Relaxed crystal structures

Sr2CuAsTe (P63/mmc), relaxed in r2SCAN:
{"group": "P6_3/mmc", "cell": {"a": 4.398, "c": 16.6}, "sites": [["Te", "2a", 0, 0, 0], ["Sr", "4f", "1/3", "2/3", 0.1238], ["Cu", "2b", 0, 0, 0.25], ["As", "2d", "1/3", "2/3", 0.75]]}

Sr14Cu13As14 (P-6), no spin, relaxed in r2SCAN:
{"group": "P-6", "cell": {"a": 11.238, "c": 8.547}, "sites": [["Cu", "3j", 0.144, 0.4305, 0], ["Cu", "3j", 0.4307, 0.2894, 0], ["As", "1c", "1/3", "2/3", 0], ["As", "3j", 0.1967, 0.2463, 0], ["As", "3j", 0.4745, 0.0967, 0], ["As", "1b", 0, 0, 0.5], ["As", "3k", 0.1422, 0.427, 0.5], ["As", "3k", 0.4281, 0.2853, 0.5], ["Cu", "1d", "1/3", "2/3", 0.5], ["Cu", "3k", 0.1905, 0.2378, 0.5], ["Cu", "3k", 0.4744, 0.0951, 0.5], ["Sr", "2i", "2/3", "1/3", 0.2505], ["Sr", "6l", 0.8145, 0.7677, 0.2419], ["Sr", "6l", 0.5227, 0.9052, 0.2498]]}

Cu2WTe4 (I-43m), relaxed in r2SCAN:
{"group": "I-43m", "cell": {"a": 11.695}, "sites": [["W", "6b", 0, 0.5, 0.5], ["Cu", "12d", 0.25, 0.5, 0], ["Te", "24g", 0.1243, 0.1243, 0.6315]]}

Cu2WTe2Se2 (Fmm2), relaxed in r2SCAN:
{"group": "Fmm2", "cell": {"a": 7.907, "b": 8.14, "c": 11.792}, "sites": [["W", "4a", 0, 0, 0], ["Cu", "8b", 0.25, 0.25, 1.0008], ["Te", "8d", 0.2549, 0, 0.1348], ["Se", "8c", 0, 0.2361, 0.8828]]}

Cu2MoTe4 (I-42m), relaxed in r2SCAN:
{"group": "I-42m", "cell": {"a": 5.779, "c": 12.149}, "sites": [["Mo", "2a", 0, 0, 0], ["Cu", "4c", 0, 0.5, 0], ["Te", "8i", 0.2498, 0.2498, 0.1283]]}

AgCu3Mo2Te8 (C2), relaxed in r2SCAN:
{"group": "C2", "cell": {"a": 13.486, "b": 5.8, "c": 11.906, "beta": 115.97}, "sites": [["Cu", "2a", 0, 0, 0], ["Ag", "2b", 0, 0.0029, 0.5], ["Mo", "4c", 0.0012, 0.0006, 0.2433], ["Cu", "4c", 0.0015, 0.5006, 0.2408], ["Te", "4c", 0.1295, 0.7524, 0.1845], ["Te", "4c", 0.8723, 0.2495, 0.0579], ["Te", "4c", 0.1333, 0.255, 0.4247], ["Te", "4c", 0.8691, 0.7459, 0.2933]]}

Cu5MoRe3Te16 (P-42m), relaxed in r2SCAN:
{"group": "P-42m", "cell": {"a": 11.56, "c": 5.843}, "sites": [["Mo", "1a", 0, 0, 0], ["Re", "2e", 0.5, 0, 0], ["Re", "1d", 0.5, 0.5, 0], ["Cu", "4i", 0.2533, 0, 0], ["Cu", "1b", 0.5, 0.5, 0.5], ["Te", "4n", 0.1251, 0.1251, 0.2644], ["Te", "4n", 0.6269, 0.6269, 0.2383], ["Te", "8o", 0.6194, 0.1276, 0.2519]]}

Cu2MoTe4 (I-43m), relaxed in r2SCAN:
{"group": "I-43m", "cell": {"a": 11.676}, "sites": [["Mo", "6b", 0, 0.5, 0.5], ["Cu", "12d", 0.25, 0.5, 0], ["Te", "24g", 0.1247, 0.1247, 0.631]]}
